Relaxed structures from a DFT study of SiH4 adsorbed on bare TaC(100)

They can include metastable forms and reference structures, such as a clean host or a free molecule. Learned potentials proposed many of the starting structures, and made any amorphous part.

A slab (C52H4SiTa52), relaxed in r2SCAN+rVV10 with the first 52 atoms held:
109
Lattice="11.3545 0 0 0 11.3545 0 0 0 24" pbc="T T F"
C 0 0 5
Ta 2.184 0.437 5
C 4.367 0.873 5
Ta 6.551 1.31 5
C 8.734 1.747 5
Ta 10.918 2.184 5
C 1.747 2.62 5
Ta 3.93 3.057 5
C 6.114 3.494 5
Ta 8.298 3.93 5
C 10.481 4.367 5
Ta 1.31 4.804 5
C 3.494 5.241 5
Ta 5.677 5.677 5
C 7.861 6.114 5
Ta 10.044 6.551 5
C 0.873 6.987 5
Ta 3.057 7.424 5
C 5.241 7.861 5
Ta 7.424 8.298 5
C 9.608 8.734 5
Ta 0.437 9.171 5
C 2.62 9.608 5
Ta 4.804 10.044 5
C 6.987 10.481 5
Ta 9.171 10.918 5
Ta 0 0 7.227
C 2.184 0.437 7.227
Ta 4.367 0.873 7.227
C 6.551 1.31 7.227
Ta 8.734 1.747 7.227
C 10.918 2.184 7.227
Ta 1.747 2.62 7.227
C 3.93 3.057 7.227
Ta 6.114 3.494 7.227
C 8.298 3.93 7.227
Ta 10.481 4.367 7.227
C 1.31 4.804 7.227
Ta 3.494 5.241 7.227
C 5.677 5.677 7.227
Ta 7.861 6.114 7.227
C 10.044 6.551 7.227
Ta 0.873 6.987 7.227
C 3.057 7.424 7.227
Ta 5.241 7.861 7.227
C 7.424 8.298 7.227
Ta 9.608 8.734 7.227
C 0.437 9.171 7.227
Ta 2.62 9.608 7.227
C 4.804 10.044 7.227
Ta 6.987 10.481 7.227
C 9.171 10.918 7.227
Ta 2.15 0.429 9.412
Ta 6.555 1.317 9.379
Ta 10.923 2.162 9.399
Ta 3.936 3.062 9.385
Ta 8.29 3.93 9.383
Ta 1.305 4.82 9.403
Ta 5.671 5.672 9.378
Ta 10.077 6.579 9.423
Ta 3.018 7.41 9.41
Ta 7.443 8.3 9.404
C 9.609 8.737 9.446
Ta 4.804 10.044 9.383
Ta 9.212 10.912 9.422
C 4.362 0.873 9.47
C 8.737 1.746 9.475
C 1.748 2.624 9.471
C 6.114 3.495 9.471
C 10.477 4.366 9.471
C 3.491 5.239 9.476
C 7.866 6.114 9.472
C 0.869 6.992 9.46
C 5.239 7.859 9.467
Ta 0.43 9.17 9.46
C 2.626 9.605 9.465
C 6.994 10.485 9.47
C 0.004 11.347 9.459
Ta 4.372 0.894 11.531
Ta 8.714 1.751 11.54
Ta 1.76 2.642 11.537
Ta 6.114 3.492 11.534
Ta 10.464 4.345 11.536
Ta 3.514 5.238 11.542
Ta 7.854 6.092 11.533
Ta 5.266 7.85 11.53
Ta 2.729 9.621 11.525
Ta 6.967 10.497 11.532
Ta 11.346 0.088 11.629
Ta 0.882 6.897 11.63
Ta 9.508 8.721 11.557
C 2.2 0.432 11.722
C 6.555 1.314 11.715
C 10.916 2.191 11.746
C 3.933 3.053 11.718
C 8.294 3.935 11.716
C 1.312 4.795 11.748
C 5.672 5.674 11.714
C 10.028 6.547 11.697
C 3.064 7.427 11.72
C 7.411 8.294 11.737
C 0.461 9.175 11.655
C 4.817 10.047 11.724
C 9.161 10.922 11.696
H 0.612 7.451 13.498
Si 0.24 9.132 13.465
H 11.3 10.828 13.496
H 10.107 8.839 13.759
H 1.173 9.317 14.609

A slab (C52H4SiTa52), relaxed in r2SCAN+rVV10 with the first 52 atoms held:
109
Lattice="11.3545 0 0 0 11.3545 0 0 0 24" pbc="T T F"
C 0 0 5
Ta 2.184 0.437 5
C 4.367 0.873 5
Ta 6.551 1.31 5
C 8.734 1.747 5
Ta 10.918 2.184 5
C 1.747 2.62 5
Ta 3.93 3.057 5
C 6.114 3.494 5
Ta 8.298 3.93 5
C 10.481 4.367 5
Ta 1.31 4.804 5
C 3.494 5.241 5
Ta 5.677 5.677 5
C 7.861 6.114 5
Ta 10.044 6.551 5
C 0.873 6.987 5
Ta 3.057 7.424 5
C 5.241 7.861 5
Ta 7.424 8.298 5
C 9.608 8.734 5
Ta 0.437 9.171 5
C 2.62 9.608 5
Ta 4.804 10.044 5
C 6.987 10.481 5
Ta 9.171 10.918 5
Ta 0 0 7.227
C 2.184 0.437 7.227
Ta 4.367 0.873 7.227
C 6.551 1.31 7.227
Ta 8.734 1.747 7.227
C 10.918 2.184 7.227
Ta 1.747 2.62 7.227
C 3.93 3.057 7.227
Ta 6.114 3.494 7.227
C 8.298 3.93 7.227
Ta 10.481 4.367 7.227
C 1.31 4.804 7.227
Ta 3.494 5.241 7.227
C 5.677 5.677 7.227
Ta 7.861 6.114 7.227
C 10.044 6.551 7.227
Ta 0.873 6.987 7.227
C 3.057 7.424 7.227
Ta 5.241 7.861 7.227
C 7.424 8.298 7.227
Ta 9.608 8.734 7.227
C 0.437 9.171 7.227
Ta 2.62 9.608 7.227
C 4.804 10.044 7.227
Ta 6.987 10.481 7.227
C 9.171 10.918 7.227
Ta 2.179 0.486 9.411
Ta 6.544 1.306 9.384
Ta 10.954 2.197 9.416
C 1.746 2.623 9.419
Ta 8.298 3.93 9.381
C 3.495 5.238 9.419
Ta 5.641 5.664 9.417
Ta 10.051 6.555 9.384
Ta 3.062 7.375 9.41
Ta 7.429 8.3 9.385
Ta 0.434 9.178 9.385
Ta 4.806 10.037 9.385
Ta 9.166 10.916 9.385
C 0.001 0.004 9.477
C 4.365 0.877 9.478
C 8.74 1.75 9.474
Ta 3.879 3.092 9.489
C 6.108 3.488 9.479
C 10.487 4.373 9.479
Ta 1.361 4.769 9.49
C 7.855 6.11 9.474
C 0.876 6.984 9.478
C 5.239 7.857 9.477
C 9.611 8.733 9.475
C 2.62 9.608 9.473
C 6.984 10.483 9.475
Ta 4.378 0.858 11.547
Ta 8.746 1.746 11.536
Ta 6.132 3.479 11.547
Ta 10.464 4.381 11.548
Ta 7.849 6.114 11.536
Ta 0.864 7.003 11.547
Ta 5.247 7.876 11.539
Ta 9.601 8.731 11.537
Ta 2.62 9.608 11.535
Ta 6.994 10.485 11.536
Ta 11.348 11.339 11.539
Ta 1.736 2.608 11.616
Ta 3.504 5.253 11.616
C 2.183 0.419 11.711
C 6.556 1.304 11.71
C 10.9 2.178 11.712
C 3.966 3.032 11.747
C 8.297 3.93 11.719
C 1.275 4.829 11.748
C 5.695 5.682 11.711
C 10.039 6.557 11.71
C 3.057 7.441 11.712
C 7.426 8.297 11.716
C 0.435 9.173 11.716
C 4.806 10.042 11.717
C 9.169 10.918 11.716
H 1.741 2.609 13.542
H 3.508 5.245 13.542
Si 2.627 3.926 13.851
H 3.634 3.252 14.709
H 1.623 4.599 14.715

A slab (C52H4SiTa52), relaxed in rev-vdW-DF2 with the first 52 atoms held:
109
Lattice="11.3795 0 0 0 11.3795 0 0 0 24.0528" pbc="T T F"
C 0 0 5.011
Ta 2.189 0.438 5.011
C 4.377 0.875 5.011
Ta 6.565 1.313 5.011
C 8.753 1.751 5.011
Ta 10.942 2.189 5.011
C 1.751 2.626 5.011
Ta 3.939 3.064 5.011
C 6.128 3.502 5.011
Ta 8.316 3.939 5.011
C 10.504 4.377 5.011
Ta 1.313 4.815 5.011
C 3.502 5.253 5.011
Ta 5.69 5.69 5.011
C 7.878 6.128 5.011
Ta 10.066 6.565 5.011
C 0.875 7.002 5.011
Ta 3.064 7.44 5.011
C 5.253 7.878 5.011
Ta 7.44 8.316 5.011
C 9.629 8.753 5.011
Ta 0.438 9.191 5.011
C 2.626 9.629 5.011
Ta 4.815 10.066 5.011
C 7.002 10.504 5.011
Ta 9.191 10.942 5.011
Ta 0 0 7.243
C 2.189 0.438 7.243
Ta 4.377 0.875 7.243
C 6.565 1.313 7.243
Ta 8.753 1.751 7.243
C 10.942 2.189 7.243
Ta 1.751 2.626 7.243
C 3.939 3.064 7.243
Ta 6.128 3.502 7.243
C 8.316 3.939 7.243
Ta 10.504 4.377 7.243
C 1.313 4.815 7.243
Ta 3.502 5.253 7.243
C 5.69 5.69 7.243
Ta 7.878 6.128 7.243
C 10.066 6.565 7.243
Ta 0.875 7.002 7.243
C 3.064 7.44 7.243
Ta 5.253 7.878 7.243
C 7.44 8.316 7.243
Ta 9.629 8.753 7.243
C 0.438 9.191 7.243
Ta 2.626 9.629 7.243
C 4.815 10.066 7.243
Ta 7.002 10.504 7.243
C 9.191 10.942 7.243
Ta 2.159 0.413 9.443
Ta 6.57 1.317 9.403
Ta 10.947 2.172 9.424
Ta 3.945 3.064 9.407
Ta 8.311 3.936 9.409
Ta 1.308 4.834 9.421
Ta 5.686 5.684 9.405
Ta 10.097 6.571 9.432
Ta 3.026 7.445 9.442
Ta 7.439 8.316 9.406
Ta 4.798 10.064 9.424
Ta 9.225 10.955 9.43
C 4.372 0.875 9.493
C 8.755 1.753 9.498
C 1.754 2.627 9.494
C 6.127 3.501 9.492
C 10.504 4.373 9.493
C 3.499 5.253 9.497
C 7.883 6.128 9.492
C 0.872 7.008 9.476
C 5.245 7.874 9.492
C 9.622 8.756 9.486
Ta 0.444 9.192 9.48
C 2.626 9.626 9.465
C 7.004 10.506 9.49
C 0.004 11.376 9.476
Ta 4.384 0.895 11.563
Ta 8.735 1.754 11.571
Ta 1.767 2.645 11.566
Ta 6.128 3.503 11.564
Ta 10.491 4.359 11.567
Ta 3.52 5.247 11.57
Ta 7.873 6.11 11.561
Ta 0.884 6.92 11.65
Ta 5.269 7.864 11.562
Ta 9.528 8.74 11.553
Ta 2.716 9.642 11.583
Ta 6.981 10.514 11.561
Ta 11.37 0.085 11.651
C 2.204 0.441 11.722
C 6.57 1.316 11.739
C 3.942 3.06 11.74
C 8.313 3.943 11.742
C 5.686 5.687 11.74
C 10.052 6.569 11.745
C 3.074 7.437 11.722
C 7.428 8.313 11.746
C 0.414 9.187 11.683
C 9.184 10.94 11.743
C 10.94 2.197 11.768
C 1.315 4.806 11.767
C 4.826 10.069 11.757
H 0.938 7.526 13.528
Si 0.641 9.231 13.505
H 0.265 10.922 13.529
H 2.144 9.529 13.782
H 11.105 9.05 14.672

A slab (C52H4SiTa52), relaxed in vdW-DF2 with the first 52 atoms held:
109
Lattice="11.6168 0 0 0 11.6168 0 0 0 24.5544" pbc="T T F"
C 0 0 5.115
Ta 2.235 0.447 5.115
C 4.468 0.893 5.115
Ta 6.702 1.34 5.115
C 8.936 1.787 5.115
Ta 11.17 2.235 5.115
C 1.787 2.68 5.115
Ta 4.021 3.128 5.115
C 6.255 3.575 5.115
Ta 8.49 4.021 5.115
C 10.723 4.468 5.115
Ta 1.34 4.915 5.115
C 3.575 5.362 5.115
Ta 5.808 5.808 5.115
C 8.043 6.255 5.115
Ta 10.276 6.702 5.115
C 0.893 7.148 5.115
Ta 3.128 7.596 5.115
C 5.362 8.043 5.115
Ta 7.596 8.49 5.115
C 9.83 8.936 5.115
Ta 0.447 9.383 5.115
C 2.68 9.83 5.115
Ta 4.915 10.276 5.115
C 7.148 10.723 5.115
Ta 9.383 11.17 5.115
Ta 0 0 7.394
C 2.235 0.447 7.394
Ta 4.468 0.893 7.394
C 6.702 1.34 7.394
Ta 8.936 1.787 7.394
C 11.17 2.235 7.394
Ta 1.787 2.68 7.394
C 4.021 3.128 7.394
Ta 6.255 3.575 7.394
C 8.49 4.021 7.394
Ta 10.723 4.468 7.394
C 1.34 4.915 7.394
Ta 3.575 5.362 7.394
C 5.808 5.808 7.394
Ta 8.043 6.255 7.394
C 10.276 6.702 7.394
Ta 0.893 7.148 7.394
C 3.128 7.596 7.394
Ta 5.362 8.043 7.394
C 7.596 8.49 7.394
Ta 9.83 8.936 7.394
C 0.447 9.383 7.394
Ta 2.68 9.83 7.394
C 4.915 10.276 7.394
Ta 7.148 10.723 7.394
C 9.383 11.17 7.394
Ta 2.182 0.433 9.626
Ta 6.705 1.347 9.582
Ta 11.178 2.21 9.604
Ta 4.033 3.133 9.59
Ta 8.477 4.016 9.591
Ta 1.333 4.939 9.604
Ta 5.805 5.802 9.582
Ta 10.329 6.716 9.626
Ta 3.074 7.579 9.626
Ta 7.597 8.489 9.594
Ta 4.913 10.277 9.594
Ta 9.436 11.187 9.626
C 4.461 0.896 9.706
C 8.937 1.789 9.717
C 1.792 2.688 9.711
C 6.255 3.574 9.711
C 10.719 4.461 9.712
C 3.573 5.359 9.717
C 8.049 6.253 9.706
C 0.889 7.155 9.692
C 5.357 8.038 9.704
C 9.822 8.938 9.689
Ta 0.448 9.383 9.7
C 2.689 9.828 9.688
C 7.154 10.727 9.704
C 0.004 11.611 9.692
Ta 4.472 0.925 11.802
Ta 8.904 1.79 11.818
Ta 1.811 2.712 11.811
Ta 6.255 3.574 11.812
Ta 10.699 4.437 11.811
Ta 3.606 5.358 11.818
Ta 8.039 6.225 11.802
Ta 5.392 8.021 11.803
Ta 9.697 8.92 11.791
Ta 2.815 9.846 11.791
Ta 7.119 10.744 11.802
Ta 11.608 0.116 11.917
Ta 0.902 7.034 11.917
C 2.253 0.444 11.973
C 6.707 1.344 11.985
C 11.168 2.242 12.02
C 4.024 3.124 11.985
C 8.487 4.025 11.985
C 1.342 4.907 12.02
C 5.804 5.805 11.984
C 10.257 6.705 11.973
C 3.137 7.598 11.97
C 7.58 8.486 11.991
C 0.447 9.383 11.957
C 4.93 10.28 11.991
C 9.373 11.167 11.97
H 0.783 7.655 13.793
Si 0.443 9.382 13.807
H 0.106 11.112 13.793
H 10.802 9.136 14.569
H 1.689 9.627 14.586

A slab (C52H4SiTa52), relaxed in RPBE with the first 52 atoms held:
109
Lattice="11.4601 0 0 0 11.4601 0 0 0 24.2232" pbc="T T F"
C 0 0 5.047
Ta 2.204 0.441 5.047
C 4.408 0.881 5.047
Ta 6.612 1.322 5.047
C 8.815 1.763 5.047
Ta 11.02 2.204 5.047
C 1.763 2.644 5.047
Ta 3.966 3.085 5.047
C 6.171 3.526 5.047
Ta 8.375 3.966 5.047
C 10.579 4.408 5.047
Ta 1.322 4.849 5.047
C 3.526 5.29 5.047
Ta 5.73 5.73 5.047
C 7.934 6.171 5.047
Ta 10.137 6.612 5.047
C 0.881 7.052 5.047
Ta 3.085 7.493 5.047
C 5.29 7.934 5.047
Ta 7.493 8.375 5.047
C 9.697 8.815 5.047
Ta 0.441 9.256 5.047
C 2.644 9.697 5.047
Ta 4.849 10.137 5.047
C 7.052 10.579 5.047
Ta 9.256 11.02 5.047
Ta 0 0 7.294
C 2.204 0.441 7.294
Ta 4.408 0.881 7.294
C 6.612 1.322 7.294
Ta 8.815 1.763 7.294
C 11.02 2.204 7.294
Ta 1.763 2.644 7.294
C 3.966 3.085 7.294
Ta 6.171 3.526 7.294
C 8.375 3.966 7.294
Ta 10.579 4.408 7.294
C 1.322 4.849 7.294
Ta 3.526 5.29 7.294
C 5.73 5.73 7.294
Ta 7.934 6.171 7.294
C 10.137 6.612 7.294
Ta 0.881 7.052 7.294
C 3.085 7.493 7.294
Ta 5.29 7.934 7.294
C 7.493 8.375 7.294
Ta 9.697 8.815 7.294
C 0.441 9.256 7.294
Ta 2.644 9.697 7.294
C 4.849 10.137 7.294
Ta 7.052 10.579 7.294
C 9.256 11.02 7.294
Ta 2.171 0.416 9.511
Ta 6.617 1.327 9.47
Ta 11.024 2.188 9.493
Ta 3.973 3.086 9.474
Ta 8.37 3.963 9.476
Ta 1.317 4.869 9.49
Ta 5.726 5.724 9.471
Ta 10.171 6.619 9.501
C 0.878 7.058 9.546
Ta 3.046 7.496 9.51
Ta 7.493 8.375 9.474
C 9.691 8.818 9.549
C 2.644 9.694 9.534
Ta 4.832 10.135 9.491
Ta 9.294 11.033 9.5
C 0.004 11.456 9.546
C 4.402 0.882 9.554
C 8.818 1.764 9.559
C 1.766 2.646 9.556
C 6.171 3.525 9.554
C 10.578 4.404 9.556
C 3.523 5.29 9.559
C 7.939 6.17 9.553
C 5.283 7.93 9.553
Ta 0.447 9.257 9.552
C 7.053 10.581 9.551
Ta 4.414 0.904 11.636
Ta 8.794 1.766 11.646
Ta 1.78 2.667 11.641
Ta 6.171 3.527 11.638
Ta 10.564 4.386 11.642
Ta 3.547 5.284 11.644
Ta 7.929 6.15 11.634
Ta 5.31 7.918 11.635
Ta 9.587 8.802 11.629
Ta 7.027 10.59 11.634
Ta 11.453 0.09 11.737
Ta 0.891 6.965 11.737
Ta 2.745 9.71 11.659
C 2.222 0.444 11.811
C 6.617 1.325 11.829
C 3.971 3.082 11.831
C 8.372 3.97 11.832
C 5.726 5.726 11.83
C 10.12 6.615 11.832
C 3.097 7.49 11.811
C 7.479 8.371 11.837
C 0.416 9.252 11.772
C 4.862 10.141 11.847
C 9.247 11.017 11.831
C 11.018 2.213 11.862
C 1.324 4.84 11.86
H 0.927 7.58 13.628
Si 0.635 9.294 13.605
H 0.253 10.992 13.628
H 2.116 9.587 13.947
H 11.155 9.108 14.759
